Crystal record: Nb2Ni3 (P4/nmm)

Nb2Ni3 was modelled from Ta2Ni3 (P4/nmm; itself a constructed crystal) by replacing Ta by Nb.

VASP relaxed the cell in r2SCAN, with PBE PAW potentials (Ni, Nb_sv), a 450 eV cutoff, Gaussian smearing of 0.1 eV. A copy was also relaxed with PBEsol (VASP) and the machine-learned potential MACE-MPA-0.

Computing times, on virtual CPUs of a shared Intel Xeon server
Method | k-points | One run
r2SCAN (VASP) | 10×10×2 | 3.9 min on 4 CPUs
PBEsol (VASP) | 10×10×2 | 97 s on 2 CPUs
MGGAC (VASP) | 10×10×2 | 7.6 min on 2 CPUs
MACE-MPA-0 | n/a | under 1 s on 1 CPU
One run is the wall time to compute the 10-atom cell from scratch, at fixed geometry with those k-points, plus any analysis of its bands, orbitals and charges, which differs between methods.

The properties listed below are for a state with no moment on Ni. The density of states is a broadened average over interpolated bands, and can be 20% or more from the value at the Fermi level itself.

Method | Formation energy (eV/atom) | Volume per atom (Å³) | Bulk modulus (GPa) | Density of states within 0.4 eV of E_F (states/eV per atom)
r2SCAN | −0.198 | 13.53 | n/a | 0.61
PBEsol | −0.224 | 13.30 | n/a | 0.68
MACE-MPA-0 | −0.202 | 13.88 | 166 | n/a

It has no band gap in r2SCAN, and the states at the Fermi level are mainly Ni d and Nb d.

At 0 K, MACE-MPA-0 finds it unstable, with imaginary vibration in a supercell of 40 atoms (down to 42i cm⁻¹).

The crystal is tetragonal (P4/nmm). Its primitive cell in extended XYZ format, in Å:
10
Lattice="-3.1574 0 0 0 -3.1574 0 0 0 13.5766" pbc="T T T"
Ni -1.579 0 3.531
Ni 0 -1.579 10.045
Ni -1.579 0 6.143
Ni 0 -1.579 7.434
Ni -1.579 0 11.362
Ni 0 -1.579 2.215
Nb -1.579 0 0.925
Nb 0 -1.579 12.652
Nb -1.579 0 8.74
Nb 0 -1.579 4.837